Relaxed structures: CaFCl

A uniaxial stress strained CaFCl along [1-100]. Positive strain is tensile. Indices refer to the conventional cell of the ordered crystal (P63/mmc). The atoms and the rest of the lattice relaxed, so that the only stress is the imposed one.

CaFCl (P63/mmc), -0.75% uniaxial strain along [1-100], relaxed in PBE (Quantum ESPRESSO):
{"group": "Cmcm", "cell": {"a": 3.946, "b": 6.747, "c": 8.415}, "sites": [["Ca", "4c", 0, 0.3293, 0.25], ["Cl", "4a", 0, 0, 0], ["F", "4c", 0, 0.3358, 0.75]]}

CaFCl (P63/mmc), +0.75% uniaxial strain along [1-100], relaxed in PBE (Quantum ESPRESSO):
{"group": "Cmcm", "cell": {"a": 3.904, "b": 6.849, "c": 8.402}, "sites": [["Ca", "4c", 0, 0.3376, 0.75], ["Cl", "4a", 0, 0, 0], ["F", "4c", 0, 0.3307, 0.25]]}

CaFCl (P63/mmc), +1.5% uniaxial strain along [1-100], relaxed in PBE (Quantum ESPRESSO):
{"group": "Cmcm", "cell": {"a": 3.882, "b": 6.9, "c": 8.4}, "sites": [["Ca", "4c", 0, 0.342, 0.75], ["Cl", "4a", 0, 0, 0], ["F", "4c", 0, 0.3278, 0.25]]}

CaFCl (P63/mmc), +1.5% uniaxial strain along [1-100], other dimensions held, relaxed in PBE (Quantum ESPRESSO):
{"group": "Cmcm", "cell": {"a": 3.925, "b": 6.9, "c": 8.406}, "sites": [["Ca", "4c", 0, 0.3384, 0.75], ["Cl", "4a", 0, 0, 0], ["F", "4c", 0, 0.33, 0.25]]}
